Relaxed structures from a DFT study of one HF molecule in amorphous SiO2

They can include metastable forms, forms that only their symmetry keeps from distorting, and reference structures, such as a clean host or a free molecule. Many lattices were held, and may come from another functional. Learned potentials proposed many of the starting structures, and made any amorphous part.

A cell of the film with one added HF (1 F, 1 H, 72 O and 36 Si atoms), relaxed in r2SCAN+rVV10:
110
Lattice="11.5768 0.2785 -0.1733 0.2785 11.6497 -0.3982 -0.1733 -0.3982 12.0152" pbc="T T T"
O 3.785 11.696 -0.439
O 2.82 7.248 -0.054
O 5.121 8.721 -0.072
Si 1.214 6.983 0.033
Si 5.276 3.124 0.107
Si 11.191 0.36 0.211
O 0.273 8.307 0.152
Si 0.316 3.047 0.623
O 11.575 1.791 0.837
Si 3.805 8.274 0.756
O 2.885 9.624 0.807
O 10.853 10.904 0.81
O 4.279 4.171 0.866
O 9.345 8.627 0.977
Si 10.834 9.309 1.034
O 1.814 3.338 1.129
O 5.762 2.039 1.231
O 10.825 4.271 1.171
O 1.006 6.205 1.415
Si 3.121 3.776 1.948
O 7.083 7.455 1.995
O 9.415 6.231 2.055
O 4.38 7.644 2.142
Si 8.683 7.662 2.129
Si 10.399 5.046 2.507
O 11.277 9.158 2.59
Si 5.14 1.792 2.732
O 3.698 2.537 2.812
O 2.742 4.995 2.943
Si 5.806 7.852 2.932
Si 1.445 5.968 2.951
O 4.87 0.251 3.159
O 5.946 9.435 3.192
O 9.635 4.007 3.438
O 0.108 5.271 3.55
O 9 8.335 3.586
O 6.186 2.521 3.724
O 1.774 7.327 3.744
Si 10.341 9.184 3.926
Si 5.455 10.781 3.904
O 5.874 6.993 4.305
O 9.887 10.672 4.335
O 9.464 1.667 4.502
Si 9.442 3.259 4.824
O 6.659 11.38 4.778
O 4.265 10.385 4.923
Si 6.425 3.246 5.144
O 11.251 8.475 5.053
Si 1.261 7.877 5.191
O 7.963 3.683 5.327
O 5.489 4.551 5.285
Si 9.56 0.415 5.521
O 2.043 9.231 5.564
Si 5.636 6.126 5.659
O 10.549 3.674 5.956
Si 3.22 10.169 6.135
O 1.58 6.674 6.21
O 6.127 2.148 6.296
O 4.252 6.656 6.305
O 10.902 0.616 6.395
Si 6.691 0.64 6.459
O 8.306 0.526 6.567
O 6.846 6.245 6.742
O 2.409 -0.007 6.917
Si 2.872 6.319 7.096
O 2.83 4.763 7.449
O 3.782 9.493 7.511
Si 10.275 3.912 7.555
O 9.073 4.957 7.566
O 5.92 0.092 7.765
Si 10.872 1.098 7.94
O 3.189 2.297 7.976
Si 7.85 5.894 7.974
Si 2.337 0.949 8.205
O 9.946 2.428 8.153
O 10.59 11.468 8.341
O 2.788 7.216 8.438
O 7.149 9.537 8.408
O 0.788 1.265 8.532
O 11.47 4.522 8.48
O 8.489 7.279 8.513
Si 3.265 3.766 8.633
F 11.482 7.872 8.624
Si 6.738 11.068 8.721
Si 3.578 8.568 8.837
O 4.725 4.156 9.176
O 7.134 5.06 9.166
O 5.041 8.094 9.325
Si 8.102 8.599 9.338
H 0.07 6.896 9.405
O 2.948 0.214 9.491
Si 9.529 11.167 9.514
O 7.803 0.176 9.609
O 9.345 9.56 9.765
O 2.221 3.893 9.863
O 5.623 11.169 9.878
Si 0.654 4.185 10.085
Si 5.908 4.689 10.136
O 2.805 9.253 10.087
Si 4.011 0.336 10.684
Si 5.724 7.639 10.715
O 7.266 8.116 10.652
O 0.536 5.683 10.781
O 5.531 6.049 10.92
O 4.304 1.884 10.989
O 0.058 3.03 11.056
O 9.835 0.275 11.192
O 6.216 3.575 11.294
O 1.039 10.701 11.32
Si 2.522 10.103 11.45

A cell of the film with one added HF (1 F, 1 H, 72 O and 36 Si atoms), relaxed in r2SCAN+rVV10:
110
Lattice="11.4081 0.2231 0.1478 0.2229 12.0445 -0.0939 0.1478 -0.094 12.0392" pbc="T T T"
O 3.118 10.211 0.074
Si 1.762 9.334 0.183
Si 6.139 0.237 0.41
O 10.655 7.304 0.352
O 7.455 11.119 0.452
O 2.185 7.838 0.584
O 2.975 0.713 0.724
Si 7.954 9.616 0.726
O 9.571 9.74 0.667
O 8.216 3.872 0.788
Si 1.981 6.352 1.171
O 0.741 9.85 1.324
O 10.708 1.433 1.464
O 5.389 0.476 1.818
Si 10.569 6.99 1.938
Si 10.609 9.876 1.922
Si 3.809 0.738 2.108
Si 8.231 4.774 2.129
O 0.629 6.134 2.066
O 3.142 5.911 2.182
O 9.355 5.953 2.18
O 7.627 9.115 2.234
O 6.739 5.407 2.26
O 10.451 8.431 2.699
O 10.287 11.209 2.784
Si 10.137 0.795 2.86
O 3.78 2.091 3.004
O 3.623 11.521 2.96
O 8.582 1.271 3.059
O 5.727 7.646 3.243
O 8.534 3.825 3.401
Si 6.702 8.91 3.544
Si 6.049 6.084 3.554
O 5.898 10.275 3.737
Si 3.162 5.829 3.79
Si 7.878 2.45 3.94
O 6.264 2.61 3.882
O 11.125 1.336 4.035
O 4.694 5.408 4.093
Si 4.666 11.191 4.175
Si 4.786 2.097 4.314
O 2.748 7.295 4.373
O 2.252 4.686 4.49
O 4.978 0.569 4.835
O 7.103 5.954 4.771
O 7.493 8.529 4.928
O 0.311 7.201 5.328
O 3.841 10.413 5.292
Si 0.403 1.152 5.368
O 8.267 2.158 5.47
O 4.006 2.931 5.455
O 1.544 11.882 5.479
O 1.35 2.467 5.576
Si 1.82 7.721 5.631
Si 2.527 3.586 5.662
Si 7.627 7.12 5.754
O 1.67 9.295 5.927
O 9.178 6.79 6.012
Si 2.461 10.687 6.063
O 10.008 3.868 6.523
O 10.56 1.355 6.581
Si 10.607 7.186 6.607
Si 9.309 2.4 6.653
O 2.433 7.036 6.955
O 2.57 4.382 7.091
O 6.759 7.053 7.125
O 11.175 5.968 7.539
O 10.405 8.547 7.473
O 2.941 11.079 7.558
Si 2.939 5.792 7.838
Si 10.521 4.549 7.905
O 8.438 2.442 8.038
O 4.527 5.956 8.067
O 6.732 4.587 8.155
Si 6.114 6.089 8.275
O 1.831 1.4 8.529
O 11.468 3.494 8.672
O 9.221 4.797 8.84
Si 2.259 11.874 8.764
Si 7.944 3.778 8.856
Si 9.93 8.65 9.007
O 0.797 11.241 8.968
O 8.376 8.276 9.203
O 2.21 5.92 9.285
Si 1.054 2.445 9.479
O 10.166 10.088 9.662
O 6.438 6.712 9.766
O 10.817 7.578 9.823
O 2.126 3.5 10.098
O 3.099 11.786 10.117
Si 11.496 10.687 10.331
O 7.524 3.416 10.356
Si 7.719 7.448 10.439
Si 1.642 5.007 10.48
H 3.613 2.885 10.559
F 4.443 2.462 10.746
O 0.455 1.756 10.816
O 11.414 5.273 10.756
O 1.107 9.361 10.807
O 8.806 6.343 10.986
Si 10.421 6.545 10.981
O 5.376 11.624 11.333
O 9.373 1.868 11.36
Si 3.774 11.548 11.534
O 11.081 11.717 11.487
Si 8.022 2.673 11.691
O 7.466 8.478 11.679
Si 10.748 1.243 11.884
O 2.245 5.299 11.926
O 6.93 1.564 12.082

A cell of the film with one added HF (1 F, 1 H, 72 O and 36 Si atoms), relaxed in r2SCAN+rVV10:
110
Lattice="11.4081 0.2231 0.1478 0.2229 12.0445 -0.0939 0.1478 -0.094 12.0392" pbc="T T T"
O 3.11 10.212 0.071
Si 1.754 9.336 0.192
Si 6.154 0.232 0.4
O 10.659 7.307 0.356
O 7.436 11.1 0.517
O 2.173 7.845 0.604
O 2.988 0.727 0.697
Si 7.946 9.598 0.748
O 9.563 9.734 0.671
O 8.184 3.896 0.777
Si 1.971 6.349 1.174
O 0.73 9.872 1.319
O 10.729 1.411 1.456
O 5.39 0.499 1.8
Si 10.566 6.992 1.942
Si 10.602 9.879 1.926
Si 3.813 0.747 2.091
Si 8.214 4.789 2.124
O 0.621 6.129 2.074
O 3.135 5.907 2.183
O 9.342 5.965 2.177
O 7.633 9.068 2.248
O 6.725 5.426 2.264
O 10.456 8.434 2.701
O 10.273 11.209 2.788
Si 10.138 0.795 2.854
O 3.627 11.521 2.931
O 8.587 1.285 3.041
O 3.772 2.095 2.995
O 5.704 7.649 3.27
O 8.521 3.835 3.391
Si 6.034 6.086 3.566
Si 6.696 8.903 3.555
O 5.905 10.28 3.721
Si 3.153 5.823 3.79
Si 7.875 2.455 3.928
O 6.259 2.608 3.873
O 11.125 1.336 4.029
O 4.683 5.398 4.096
Si 4.663 11.19 4.153
Si 4.779 2.097 4.305
O 2.744 7.29 4.372
O 2.241 4.681 4.489
O 4.968 0.567 4.82
O 7.092 5.952 4.78
O 7.487 8.529 4.94
O 0.313 7.187 5.332
O 3.831 10.405 5.261
Si 0.399 1.149 5.365
O 4 2.928 5.449
O 8.268 2.163 5.456
O 1.538 11.876 5.471
O 1.347 2.462 5.578
Si 1.82 7.714 5.632
Si 2.522 3.583 5.663
Si 7.625 7.117 5.76
O 1.665 9.29 5.922
O 9.177 6.783 6.009
Si 2.459 10.681 6.047
O 10.009 3.864 6.524
O 10.553 1.347 6.572
Si 9.305 2.397 6.646
Si 10.608 7.167 6.607
O 2.436 7.035 6.956
O 2.57 4.383 7.089
O 6.767 7.055 7.136
O 10.405 8.536 7.469
O 2.95 11.073 7.539
O 11.167 5.958 7.552
Si 2.938 5.79 7.843
Si 10.523 4.53 7.915
O 8.429 2.44 8.025
O 4.529 5.957 8.066
O 6.728 4.585 8.155
Si 6.114 6.088 8.277
O 1.839 1.392 8.513
O 11.459 3.463 8.674
Si 2.273 11.871 8.747
O 9.219 4.784 8.846
Si 7.94 3.768 8.85
Si 9.93 8.638 8.998
O 0.814 11.223 8.958
O 8.375 8.295 9.212
O 2.212 5.93 9.288
Si 1.083 2.445 9.479
O 10.158 10.105 9.637
H 8.81 11.176 9.718
O 6.443 6.712 9.768
O 10.825 7.603 9.837
F 8.076 11.772 9.775
O 2.129 3.503 10.085
O 3.117 11.78 10.1
O 7.501 3.405 10.346
Si 11.508 10.693 10.327
Si 7.719 7.45 10.444
Si 1.653 4.991 10.473
O 11.417 5.281 10.745
O 0.486 1.721 10.805
O 1.095 9.361 10.814
O 8.815 6.353 10.98
Si 10.432 6.549 10.983
O 5.379 11.637 11.323
O 9.403 1.927 11.375
Si 3.778 11.54 11.525
O 11.031 11.721 11.455
Si 8.025 2.681 11.685
O 7.461 8.477 11.684
Si 10.76 1.252 11.875
O 2.234 5.31 11.925
O 6.935 1.569 12.081

A cell of the film with one added HF (1 F, 1 H, 72 O and 36 Si atoms), relaxed in r2SCAN+rVV10:
110
Lattice="11.4081 0.2231 0.1478 0.2229 12.0445 -0.0939 0.1478 -0.094 12.0392" pbc="T T T"
O 3.12 10.192 0.076
Si 1.765 9.309 0.171
O 10.661 7.304 0.346
Si 6.13 0.237 0.405
O 7.467 11.139 0.411
O 2.191 7.817 0.568
O 2.981 0.697 0.732
Si 7.954 9.631 0.709
O 9.572 9.745 0.661
O 8.221 3.865 0.781
Si 1.979 6.335 1.164
O 0.746 9.826 1.315
O 10.724 1.434 1.462
O 5.383 0.422 1.823
Si 10.571 6.988 1.931
Si 10.612 9.869 1.915
Si 3.808 0.716 2.122
Si 8.236 4.771 2.123
O 0.629 6.136 2.07
O 3.143 5.91 2.179
O 9.355 5.951 2.17
O 7.613 9.155 2.222
O 6.742 5.396 2.253
O 10.44 8.428 2.693
O 10.303 11.206 2.776
Si 10.156 0.79 2.859
O 3.796 2.083 2.994
O 3.611 11.52 2.996
O 8.601 1.268 3.061
O 5.74 7.644 3.223
O 8.546 3.822 3.393
Si 6.056 6.083 3.545
Si 6.704 8.913 3.536
Si 3.168 5.833 3.785
O 5.885 10.266 3.756
Si 7.888 2.449 3.934
O 6.273 2.611 3.863
O 11.149 1.314 4.039
O 4.7 5.412 4.086
Si 4.672 11.199 4.199
Si 4.796 2.104 4.307
O 2.756 7.297 4.375
O 2.256 4.69 4.483
O 4.996 0.579 4.837
O 7.112 5.956 4.76
O 7.5 8.529 4.915
O 0.313 7.208 5.324
O 3.861 10.445 5.346
Si 0.405 1.163 5.381
O 4.01 2.937 5.445
O 8.26 2.159 5.467
O 1.55 11.899 5.545
O 1.355 2.475 5.572
Si 1.824 7.714 5.632
Si 2.532 3.596 5.661
Si 7.629 7.122 5.749
O 1.679 9.296 5.918
O 9.18 6.798 6.009
Si 2.457 10.684 6.081
O 9.988 3.884 6.514
O 10.553 1.371 6.578
Si 10.609 7.192 6.605
Si 9.3 2.413 6.65
O 2.427 7.039 6.961
O 2.568 4.391 7.087
O 6.758 7.054 7.115
O 11.173 5.971 7.534
O 10.409 8.554 7.471
O 2.944 11.023 7.61
Si 2.937 5.797 7.85
Si 10.518 4.553 7.899
O 8.429 2.451 8.034
O 4.527 5.943 8.056
O 6.731 4.599 8.161
Si 6.106 6.106 8.273
H 4.054 9.815 8.297
O 1.807 1.382 8.508
O 11.454 3.475 8.642
O 9.224 4.801 8.845
F 4.51 9.149 8.788
Si 2.226 11.873 8.785
Si 7.944 3.79 8.855
Si 9.924 8.647 9.003
O 0.774 11.223 8.966
O 8.371 8.272 9.189
O 2.209 5.919 9.294
Si 1.05 2.45 9.466
O 10.149 10.081 9.675
O 6.437 6.709 9.769
O 10.814 7.579 9.817
O 2.112 3.487 10.078
O 3.074 11.8 10.133
Si 11.485 10.669 10.339
O 7.523 3.402 10.352
Si 7.713 7.454 10.433
Si 1.645 4.977 10.475
O 11.409 5.27 10.747
O 0.411 1.749 10.783
O 1.11 9.349 10.797
O 8.804 6.354 10.988
Si 10.423 6.542 10.975
O 5.362 11.657 11.313
O 9.328 1.802 11.392
Si 3.765 11.526 11.539
O 11.096 11.701 11.501
Si 8.009 2.663 11.696
O 7.466 8.491 11.67
Si 10.74 1.23 11.882
O 2.229 5.27 11.932
O 6.862 1.599 12.088

A cell of the film with one added HF (1 F, 1 H, 72 O and 36 Si atoms), relaxed in r2SCAN+rVV10:
110
Lattice="11.4081 0.2231 0.1478 0.2229 12.0445 -0.0939 0.1478 -0.094 12.0392" pbc="T T T"
O 3.109 10.233 0.088
Si 1.759 9.35 0.213
Si 6.154 0.239 0.421
O 10.68 7.296 0.357
O 7.434 11.096 0.5
O 2.208 7.867 0.649
O 2.997 0.749 0.696
F 4.693 3.798 0.742
Si 7.946 9.593 0.743
O 9.563 9.726 0.676
O 8.188 3.883 0.795
H 4.182 4.452 1.186
Si 1.969 6.359 1.159
O 0.731 9.871 1.345
O 10.71 1.431 1.459
O 5.404 0.546 1.814
Si 10.575 6.992 1.944
Si 10.598 9.881 1.932
Si 3.818 0.778 2.091
Si 8.223 4.79 2.131
O 3.14 5.806 2.134
O 0.64 6.143 2.084
O 9.366 5.951 2.18
O 7.624 9.07 2.245
O 6.75 5.461 2.271
O 10.454 8.433 2.705
O 10.258 11.216 2.784
Si 10.125 0.802 2.852
O 3.645 11.535 2.919
O 8.572 1.291 3.044
O 3.755 2.103 3.026
O 5.695 7.657 3.286
O 8.517 3.843 3.406
Si 6.041 6.095 3.574
Si 6.696 8.908 3.559
O 5.91 10.288 3.724
Si 3.146 5.784 3.762
Si 7.868 2.461 3.937
O 6.253 2.622 3.887
O 11.111 1.337 4.031
O 4.682 5.385 4.06
Si 4.667 11.199 4.15
Si 4.78 2.1 4.32
O 2.706 7.257 4.299
O 2.245 4.647 4.474
O 4.976 0.569 4.829
O 7.074 5.954 4.804
O 7.489 8.53 4.942
O 0.298 7.173 5.322
O 3.829 10.415 5.254
Si 0.389 1.137 5.364
O 8.263 2.159 5.464
O 4.006 2.924 5.473
O 1.52 11.858 5.461
O 1.347 2.442 5.579
Si 1.814 7.692 5.587
Si 2.519 3.563 5.666
Si 7.618 7.122 5.775
O 1.674 9.268 5.878
O 9.167 6.779 6.027
Si 2.45 10.668 6.035
O 10.009 3.858 6.527
O 10.546 1.34 6.576
Si 10.604 7.165 6.614
Si 9.303 2.394 6.652
O 2.465 7.014 6.895
O 2.558 4.374 7.083
O 6.75 7.069 7.146
O 11.177 5.949 7.544
O 10.412 8.531 7.475
O 2.923 11.052 7.535
Si 2.936 5.785 7.822
Si 10.53 4.526 7.915
O 8.426 2.439 8.033
O 6.736 4.591 8.149
O 4.524 5.944 8.071
Si 6.109 6.088 8.284
O 1.846 1.384 8.517
O 11.46 3.453 8.674
O 9.227 4.788 8.845
Si 2.27 11.861 8.753
Si 7.944 3.778 8.853
Si 9.936 8.643 9.008
O 0.815 11.227 8.99
O 8.381 8.269 9.209
O 2.189 5.94 9.255
Si 1.09 2.441 9.48
O 10.17 10.085 9.656
O 6.44 6.704 9.777
O 10.824 7.58 9.831
O 2.132 3.512 10.073
O 3.146 11.774 10.089
O 7.508 3.421 10.35
Si 11.49 10.685 10.345
Si 1.645 4.999 10.446
Si 7.724 7.44 10.445
O 11.413 5.268 10.743
O 0.499 1.723 10.813
O 1.096 9.362 10.841
O 8.815 6.344 10.998
Si 10.432 6.54 10.984
O 5.385 11.639 11.341
O 9.412 1.939 11.353
Si 3.78 11.554 11.529
O 11.041 11.723 11.481
Si 8.03 2.69 11.685
O 7.46 8.471 11.683
Si 10.762 1.256 11.874
O 2.232 5.351 11.891
O 6.972 1.532 12.032

A cell of the film with one added HF (1 F, 1 H, 72 O and 36 Si atoms), relaxed in r2SCAN+rVV10:
110
Lattice="11.4081 0.2231 0.1478 0.2229 12.0445 -0.0939 0.1478 -0.094 12.0392" pbc="T T T"
O 3.11 10.208 0.096
Si 1.757 9.321 0.207
Si 6.135 0.224 0.431
O 10.661 7.295 0.374
O 7.456 11.115 0.46
O 2.188 7.831 0.611
O 2.988 0.723 0.726
Si 7.952 9.607 0.737
O 9.568 9.731 0.681
O 8.212 3.865 0.795
Si 1.977 6.343 1.2
O 0.736 9.841 1.347
O 10.677 1.434 1.469
O 5.388 0.47 1.836
Si 10.602 9.868 1.94
Si 10.568 6.985 1.96
Si 3.805 0.737 2.122
Si 8.229 4.768 2.145
O 0.627 6.144 2.109
O 3.14 5.915 2.215
O 9.354 5.942 2.195
O 7.614 9.112 2.243
O 6.735 5.392 2.268
O 10.433 8.427 2.718
O 10.278 11.206 2.794
Si 10.125 0.79 2.873
O 3.775 2.088 3.018
O 3.613 11.517 2.964
O 8.567 1.26 3.08
O 5.722 7.631 3.25
O 8.528 3.809 3.41
Si 6.045 6.069 3.565
Si 6.691 8.898 3.554
O 5.881 10.26 3.745
Si 3.164 5.821 3.819
O 6.252 2.604 3.901
O 11.116 1.332 4.046
Si 7.866 2.441 3.96
O 4.697 5.389 4.112
Si 4.652 11.181 4.183
Si 4.774 2.09 4.333
O 2.764 7.283 4.42
O 2.25 4.677 4.514
O 4.969 0.557 4.843
O 7.109 5.944 4.774
O 7.485 8.52 4.937
O 0.317 7.176 5.349
O 3.823 10.405 5.298
Si 0.393 1.146 5.382
O 8.249 2.154 5.492
O 3.993 2.915 5.479
O 1.528 11.873 5.493
O 1.337 2.461 5.594
Si 2.518 3.58 5.691
Si 1.82 7.706 5.667
Si 7.63 7.109 5.76
O 1.658 9.283 5.946
O 9.182 6.783 6.014
Si 2.446 10.676 6.077
O 10.545 1.346 6.59
O 9.977 3.863 6.555
Si 10.608 7.168 6.624
Si 9.296 2.388 6.673
O 2.412 7.03 7.001
O 2.562 4.378 7.116
O 6.773 7.033 7.136
O 10.409 8.533 7.485
O 11.156 5.951 7.569
O 2.934 11.066 7.569
Si 10.519 4.527 7.938
Si 2.937 5.783 7.877
O 8.419 2.419 8.063
O 4.531 5.963 8.051
O 6.722 4.573 8.184
Si 6.108 6.086 8.289
O 1.826 1.385 8.532
O 11.45 3.45 8.68
Si 2.256 11.867 8.775
Si 7.941 3.764 8.865
O 9.22 4.764 8.887
Si 9.936 8.643 9.018
O 0.8 11.228 8.994
O 8.382 8.271 9.211
O 2.229 5.917 9.328
Si 1.069 2.439 9.496
O 10.163 10.085 9.669
O 6.45 6.707 9.774
O 10.823 7.583 9.844
O 2.116 3.484 10.107
O 3.112 11.785 10.123
O 7.463 3.401 10.375
Si 7.729 7.442 10.449
Si 11.491 10.676 10.351
Si 1.665 4.973 10.508
H 5.811 3.941 10.626
O 0.449 1.726 10.819
F 4.927 4.236 10.779
O 11.422 5.269 10.76
O 1.102 9.355 10.833
O 8.817 6.342 11.001
Si 10.439 6.538 10.997
O 9.362 1.861 11.349
O 5.37 11.638 11.342
Si 3.765 11.537 11.548
O 11.058 11.702 11.506
Si 8.024 2.657 11.715
O 7.466 8.476 11.685
Si 10.742 1.233 11.887
O 2.214 5.281 11.971
O 6.904 1.566 12.085

A cell of the film with one added HF (1 F, 1 H, 72 O and 36 Si atoms), relaxed in r2SCAN+rVV10:
110
Lattice="11.4081 0.2231 0.1478 0.2229 12.0445 -0.0939 0.1478 -0.094 12.0392" pbc="T T T"
Si 1.764 9.315 0.147
O 3.125 10.188 0.057
H 3.585 4.11 0.236
O 10.657 7.34 0.337
Si 6.14 0.235 0.392
F 4.327 3.542 0.353
O 7.425 11.092 0.445
O 2.178 7.801 0.502
O 2.971 0.703 0.717
Si 7.96 9.602 0.72
O 9.575 9.757 0.669
O 8.203 3.869 0.767
Si 1.998 6.341 1.152
O 0.756 9.817 1.304
O 10.73 1.431 1.444
O 5.4 0.518 1.794
Si 10.575 6.992 1.915
Si 10.623 9.871 1.915
O 0.634 6.119 2.02
Si 3.819 0.755 2.095
Si 8.234 4.775 2.104
O 9.37 5.945 2.148
O 6.755 5.428 2.242
O 3.152 5.939 2.183
O 7.638 9.094 2.225
O 10.462 8.425 2.691
Si 10.164 0.797 2.845
O 10.325 11.21 2.776
O 3.657 11.519 2.937
O 8.607 1.269 3.044
O 3.771 2.087 3.02
O 5.731 7.651 3.251
O 8.539 3.825 3.375
Si 6.066 6.087 3.544
Si 6.717 8.909 3.54
O 5.927 10.283 3.729
Si 3.185 5.833 3.791
Si 7.892 2.447 3.92
O 6.276 2.602 3.868
O 11.155 1.343 4.016
O 4.714 5.4 4.076
Si 4.687 11.194 4.162
Si 4.797 2.098 4.311
O 2.78 7.296 4.386
O 2.272 4.688 4.482
O 4.991 0.57 4.834
O 7.121 5.953 4.759
O 7.517 8.528 4.919
O 0.339 7.195 5.319
O 3.859 10.41 5.275
Si 0.429 1.156 5.352
O 8.287 2.164 5.45
O 4.03 2.939 5.457
O 1.569 11.886 5.464
O 1.373 2.471 5.568
Si 1.843 7.722 5.637
Si 2.549 3.591 5.66
Si 7.652 7.116 5.742
O 1.686 9.297 5.918
O 9.202 6.782 5.993
Si 2.481 10.687 6.05
O 10.033 3.866 6.51
O 10.581 1.354 6.557
Si 9.332 2.399 6.632
Si 10.63 7.177 6.594
O 2.446 7.046 6.97
O 2.586 4.394 7.086
O 6.787 7.054 7.115
O 11.197 5.962 7.529
O 10.423 8.54 7.456
O 2.957 11.071 7.549
Si 2.962 5.797 7.843
Si 10.549 4.54 7.895
O 8.459 2.438 8.017
O 4.554 5.958 8.049
O 6.758 4.584 8.127
Si 6.141 6.085 8.258
O 1.846 1.393 8.501
O 11.488 3.488 8.67
Si 2.262 11.871 8.747
Si 7.968 3.774 8.833
O 9.247 4.79 8.829
O 0.797 11.241 8.941
Si 9.95 8.639 8.99
O 8.399 8.257 9.189
O 2.257 5.93 9.304
Si 1.098 2.447 9.469
O 10.169 10.079 9.649
O 6.467 6.694 9.756
O 10.846 7.57 9.801
O 2.162 3.492 10.075
O 3.089 11.783 10.111
O 7.527 3.409 10.327
Si 11.497 10.693 10.307
Si 7.75 7.427 10.428
Si 1.697 4.978 10.475
O 0.488 1.744 10.798
O 11.475 5.293 10.794
O 1.112 9.368 10.777
O 8.843 6.327 10.97
Si 10.457 6.549 10.971
O 9.403 1.896 11.342
O 5.362 11.649 11.313
Si 3.763 11.536 11.529
O 11.079 11.72 11.464
Si 8.034 2.672 11.664
O 7.495 8.456 11.669
Si 10.771 1.25 11.862
O 2.34 5.225 11.942
O 6.955 1.537 12.02

A cell of the film with one added HF (1 F, 1 H, 72 O and 36 Si atoms), relaxed in r2SCAN+rVV10:
110
Lattice="11.881 -0.0598 -0.2969 -0.0683 11.3876 -0.4657 -0.3172 -0.477 11.2424" pbc="T T T"
O 8.458 9.512 -0.256
O 4.067 1.266 -0.134
O 5.263 3.544 -0.134
Si 10.977 4.677 -0.098
Si 7.26 6.026 -0.082
Si 2.686 0.443 -0.026
Si 0.979 2.696 0.206
O 2.093 3.863 0.588
O 8.222 7.115 0.597
O 8.538 0.644 0.905
O 9.85 4.139 0.94
F 4.71 10.124 0.917
Si 8.797 8.556 0.994
O 11.536 10.78 1.019
O 0.173 5.507 1.146
O 6.756 5.125 1.155
Si 5.903 3.763 1.328
O 10.39 8.418 1.283
O 2.242 0.168 1.507
O 0.419 2.066 1.604
Si 1.689 5.118 1.559
O 2.562 6.486 1.568
H 4.251 9.68 1.618
O 1.136 8.693 1.665
O 6.708 2.426 1.77
Si 11.613 9.335 1.767
Si 0.807 0.607 2.16
Si 7.85 1.342 2.177
O 8.195 9.163 2.358
Si 9.738 3.682 2.509
O 4.839 4.135 2.495
Si 2.181 7.785 2.484
O 9.084 2.218 2.775
O 3.524 8.633 2.858
O 1.691 4.628 3.083
O 8.756 4.797 3.142
O 7.23 0.178 3.154
O 11.137 3.666 3.321
Si 7.242 10.042 3.309
O 11.649 9.653 3.383
O 5.892 9.136 3.458
O 4.722 6.532 3.707
O 0.859 0.696 3.76
Si 4.985 4.932 3.903
O 1.493 7.434 3.899
Si 4.701 8.151 3.914
Si 0.637 4.239 4.243
Si 0.361 11.019 4.443
O 6.486 4.899 4.487
Si 8.08 4.838 4.595
O 7.827 10.153 4.807
O 4.007 4.132 4.911
O 1.475 3.161 5.091
O 0.35 5.524 5.195
O 1.729 10.847 5.321
O 8.42 3.494 5.399
O 8.752 6.076 5.386
Si 1.175 6.898 5.384
O 4.427 8.365 5.504
O 11.194 0.176 5.622
Si 2.95 3.26 5.77
O 3.375 1.701 6.044
O 2.585 6.611 6.139
Si 7.881 10.962 6.195
O 8.387 1.088 6.344
O 0.309 7.949 6.259
Si 8.9 2.576 6.609
O 10.528 2.553 6.609
Si 2.372 0.639 6.769
Si 3.721 7.587 6.757
Si 11.408 1.228 6.863
Si 9.281 6.162 6.906
O 6.423 11.021 6.906
O 2.801 4.045 7.157
O 9.836 7.646 7.163
O 8.952 10.267 7.184
O 1.114 1.533 7.304
O 10.532 5.163 7.282
Si 11.41 8 7.384
O 4.801 6.819 7.692
O 2.904 8.641 7.669
O 8.036 5.792 7.86
O 3.06 -0.09 8.014
O 8.225 3.135 7.983
O 11.406 9.504 7.955
Si 10.201 10.579 8.168
O 10.865 0.63 8.253
O 5.853 4.479 8.333
Si 3.262 9.985 8.458
Si 7.474 4.441 8.56
Si 11.509 5.377 8.581
Si 2.52 4.113 8.727
O 0.141 6.985 8.749
O 4.84 10.041 8.774
Si 5.985 -0.186 8.9
Si 4.96 5.737 8.906
O 0.944 4.477 8.971
O 5.362 1.304 9.136
O 3.051 2.706 9.348
O 3.462 5.289 9.337
O 9.722 10.64 9.702
O 2.378 10.044 9.815
O 7.227 -0.429 9.871
O 10.5 5.189 9.865
Si 4.27 1.978 10.135
O 7.747 4.551 10.153
O 5.761 6.244 10.245
Si 8.291 10.546 10.45
O 11.288 2.863 10.451
O 1.238 0.985 10.599
